Relaxed crystal structures

HfTi2C2 (R-3m), relaxed in r2SCAN:
{"group": "R-3m", "cell": {"a": 3.163, "c": 22.77}, "sites": [["Hf", "3a", 0, 0, 0], ["Ti", "6c", 0, 0, 0.2246], ["C", "6c", 0, 0, 0.3958]]}
